Relaxed structures: R-3m Sb(0001) on Fmmm Rb2P3(111)

10 cells of Sb(0001) on 3 of Rb2P3(111), with [2-1-10] along [10-1]; the film is strained by +0.1% and −3.3% in the plane and +2.1% along its normal. The learned potential PET-MAD placed the film on the substrate, for up to three pairs of terminations. DFT then relaxed up to 6 Å on each side of the interface, with the rest of the substrate held and the rest of the film rigid, and the same atoms of each slab alone.

The interface (P72Rb48Sb80), relaxed in r2SCAN+rVV10:
200
Lattice="3.0588 7.9866 0 -16.6259 7.9866 0 0 0 51.2" pbc="T T F"
P -0.081 0.914 6.75
Rb -3.333 2.041 6.758
P -10.145 8.901 6.75
P -3.584 8.901 6.75
Rb -13.398 10.027 6.758
Rb -6.836 10.027 6.758
Rb -8.049 6.059 7.061
Rb -1.487 6.059 7.061
Rb -11.551 14.045 7.061
P -0.123 2.894 7.564
P -11.366 7.362 7.608
P -4.804 7.362 7.608
P 1.757 7.362 7.608
P -10.187 10.881 7.564
P -3.626 10.881 7.564
P -1.357 3.353 9.281
P -12.674 7.828 9.259
P -6.112 7.828 9.259
P 0.45 7.828 9.259
P -11.422 11.339 9.281
P -4.86 11.339 9.281
Rb -4.637 4.694 9.957
Rb -14.701 12.68 9.957
Rb -8.14 12.68 9.957
P -2.62 1.818 10.124
Rb -16.007 8.649 10.143
Rb -9.445 8.649 10.143
Rb -2.884 8.649 10.143
P -12.684 9.805 10.124
P -6.122 9.805 10.124
P -9.686 6.284 12.738
P -3.125 6.284 12.738
Rb -12.924 7.463 12.733
Rb -6.363 7.463 12.733
Rb 0.199 7.463 12.733
P -13.189 14.27 12.738
Rb -1.11 3.385 12.921
Rb -11.174 11.372 12.921
Rb -4.613 11.372 12.921
P -4.391 4.736 13.528
P -14.455 12.723 13.528
P -7.893 12.723 13.528
P -16.248 8.242 13.618
P -9.686 8.242 13.618
P -3.125 8.242 13.618
P -5.657 5.173 15.21
P 0.905 5.173 15.21
P -9.159 13.16 15.21
P -0.888 0.693 15.3
P -10.952 8.679 15.3
P -4.391 8.679 15.3
Rb -4.169 2.044 15.907
Rb -14.233 10.03 15.907
Rb -7.671 10.03 15.907
Rb -8.98 5.952 16.095
Rb -2.418 5.952 16.095
P -12.218 7.131 16.09
P -5.657 7.132 16.09
P 0.905 7.131 16.09
Rb -12.483 13.939 16.095
P -2.681 3.601 18.71
Rb -5.919 4.78 18.704
Rb 0.643 4.78 18.704
P -12.745 11.587 18.71
P -6.183 11.587 18.71
Rb -9.422 12.767 18.704
Rb -0.666 0.702 18.893
Rb -10.73 8.689 18.893
Rb -4.169 8.689 18.893
P -3.947 2.053 19.5
P -14.011 10.04 19.5
P -7.449 10.04 19.5
P -9.242 5.559 19.59
P -2.681 5.559 19.59
P -12.745 13.546 19.59
P -15.277 10.477 21.181
P -8.715 10.477 21.181
P -2.154 10.477 21.181
P -10.508 5.996 21.271
P -3.947 5.996 21.271
P -14.011 13.983 21.271
Rb -13.789 7.347 21.878
Rb -7.227 7.347 21.878
Rb -0.666 7.347 21.878
Rb -1.974 3.269 22.067
P -5.213 4.449 22.061
P 1.349 4.448 22.061
Rb -12.039 11.256 22.067
Rb -5.477 11.256 22.067
P -8.715 12.435 22.061
P -12.349 8.87 24.61
Rb -8.99 10.044 24.611
P -5.707 8.936 24.699
P 0.806 8.932 24.702
Rb -15.577 10.082 24.685
Rb -2.419 10.112 24.696
Rb -10.296 6.019 24.858
Rb -3.722 6.035 24.912
Rb -13.85 13.994 24.908
P -13.636 7.339 25.447
P -6.955 7.362 25.495
P -12.337 10.83 25.496
P -2.227 2.906 25.594
P -0.427 7.369 25.551
P -5.755 10.905 25.567
P -8.273 7.817 27.149
P -3.572 3.391 27.213
P -14.86 7.808 27.175
P -1.744 7.857 27.197
P -13.594 11.293 27.189
P -7.129 11.364 27.174
Rb -10.471 12.632 27.76
Rb -11.583 8.5 27.897
P -8.387 9.8 27.942
Rb -6.942 4.731 28.059
Rb -0.365 4.722 28.074
Rb -5.061 8.74 28.137
P -14.802 9.754 28.076
P -1.713 9.812 28.077
Rb 1.501 8.702 28.153
Sb -0.624 7.426 31.216
Sb -2.165 3.42 31.253
Sb -9.135 5.833 31.332
Sb -4.93 6.612 31.285
Sb -16.061 8.22 31.281
Sb -7.554 9.858 31.278
Sb -3.438 10.659 31.307
Sb -14.563 12.246 31.261
Sb -11.844 9.071 31.388
Sb -10.306 13.059 31.389
Sb -1.781 1.005 32.813
Sb -4.495 4.191 32.794
Sb -0.267 5.021 32.819
Sb -7.225 7.425 32.85
Sb -2.965 8.198 32.75
Sb -14.201 9.841 32.832
Sb -11.44 6.638 32.899
Sb -9.877 10.615 32.87
Sb -5.693 11.428 32.934
Sb -12.674 13.807 32.861
Sb 0.111 2.579 35.204
Sb -6.843 4.973 35.193
Sb -2.601 5.771 35.203
Sb 1.642 6.568 35.207
Sb -13.796 7.368 35.205
Sb -9.548 8.167 35.215
Sb -5.301 8.964 35.209
Sb -1.066 9.761 35.203
Sb -12.259 11.361 35.203
Sb -8.023 12.164 35.214
Sb -2.209 3.346 36.746
Sb -9.165 5.742 36.746
Sb -4.922 6.54 36.746
Sb -0.68 7.339 36.746
Sb -16.122 8.138 36.746
Sb -11.879 8.936 36.746
Sb -7.636 9.735 36.746
Sb -3.393 10.534 36.746
Sb -14.592 12.131 36.746
Sb -10.349 12.93 36.746
Sb -1.806 0.965 39.054
Sb -4.52 4.16 39.054
Sb -0.277 4.958 39.054
Sb -11.476 6.556 39.054
Sb -7.233 7.354 39.054
Sb -2.99 8.153 39.054
Sb -14.19 9.75 39.054
Sb -9.947 10.549 39.054
Sb -5.704 11.347 39.054
Sb -12.66 13.743 39.054
Sb 0.104 2.536 40.579
Sb -6.852 4.932 40.579
Sb -2.609 5.731 40.579
Sb 1.633 6.53 40.579
Sb -13.808 7.328 40.579
Sb -9.566 8.127 40.579
Sb -5.323 8.926 40.579
Sb -1.08 9.724 40.579
Sb -12.279 11.322 40.579
Sb -8.036 12.12 40.579
Sb -2.243 3.289 42.947
Sb -9.199 5.685 42.947
Sb -4.956 6.483 42.947
Sb -0.713 7.282 42.947
Sb -16.155 8.081 42.947
Sb -11.912 8.879 42.947
Sb -7.669 9.678 42.947
Sb -3.427 10.477 42.947
Sb -14.626 12.074 42.947
Sb -10.383 12.873 42.947
Sb -4.575 4.063 44.481
Sb -0.332 4.862 44.481
Sb -11.531 6.459 44.481
Sb -7.288 7.258 44.481
Sb -3.046 8.056 44.481
Sb 1.197 8.855 44.481
Sb -14.245 9.654 44.481
Sb -10.002 10.452 44.481
Sb -5.759 11.251 44.481
Sb -12.715 13.647 44.481

The strained slab of R-3m Sb(0001) alone (Sb80), relaxed in r2SCAN+rVV10:
80
Lattice="3.0588 7.9866 0 -16.6259 7.9866 0 0 0 26.88" pbc="T T F"
Sb -2.196 3.461 6.831
Sb -9.154 5.859 6.831
Sb -4.91 6.657 6.834
Sb -0.666 7.455 6.831
Sb -16.108 8.254 6.83
Sb -11.867 9.053 6.83
Sb -7.624 9.852 6.831
Sb -3.38 10.65 6.833
Sb -14.579 12.247 6.832
Sb -10.337 13.046 6.83
Sb -1.808 1.043 8.375
Sb -4.521 4.237 8.376
Sb -0.28 5.036 8.375
Sb -11.48 6.635 8.375
Sb -7.237 7.433 8.375
Sb -2.992 8.231 8.376
Sb -14.193 9.828 8.375
Sb -9.951 10.627 8.375
Sb -5.707 11.427 8.375
Sb -12.662 13.822 8.375
Sb 0.094 2.591 10.752
Sb -6.862 4.987 10.751
Sb -2.619 5.785 10.752
Sb 1.624 6.584 10.751
Sb -13.818 7.383 10.752
Sb -9.576 8.181 10.751
Sb -5.332 8.98 10.751
Sb -1.089 9.779 10.752
Sb -12.289 11.376 10.751
Sb -8.046 12.175 10.751
Sb -2.234 3.361 12.289
Sb -9.19 5.757 12.289
Sb -4.947 6.556 12.289
Sb -0.704 7.355 12.289
Sb -16.146 8.153 12.289
Sb -11.903 8.952 12.289
Sb -7.661 9.751 12.289
Sb -3.418 10.549 12.289
Sb -14.617 12.147 12.289
Sb -10.374 12.945 12.289
Sb -1.831 0.981 14.597
Sb -4.545 4.175 14.597
Sb -0.302 4.974 14.597
Sb -11.501 6.571 14.597
Sb -7.258 7.37 14.597
Sb -3.015 8.168 14.597
Sb -14.214 9.766 14.597
Sb -9.972 10.565 14.597
Sb -5.729 11.363 14.597
Sb -12.685 13.759 14.597
Sb 0.079 2.552 16.122
Sb -6.877 4.948 16.122
Sb -2.634 5.747 16.122
Sb 1.609 6.545 16.122
Sb -13.833 7.344 16.122
Sb -9.59 8.143 16.122
Sb -5.347 8.941 16.122
Sb -1.105 9.74 16.122
Sb -12.304 11.337 16.122
Sb -8.061 12.136 16.122
Sb -2.268 3.304 18.49
Sb -9.224 5.701 18.49
Sb -4.981 6.499 18.49
Sb -0.738 7.298 18.49
Sb -16.18 8.097 18.49
Sb -11.937 8.895 18.49
Sb -7.694 9.694 18.49
Sb -3.451 10.492 18.49
Sb -14.651 12.09 18.49
Sb -10.408 12.888 18.49
Sb -4.6 4.079 20.025
Sb -0.357 4.877 20.025
Sb -11.556 6.475 20.025
Sb -7.313 7.273 20.025
Sb -3.07 8.072 20.025
Sb 1.172 8.871 20.025
Sb -14.27 9.669 20.025
Sb -10.027 10.468 20.025
Sb -5.784 11.267 20.025
Sb -12.74 13.663 20.025
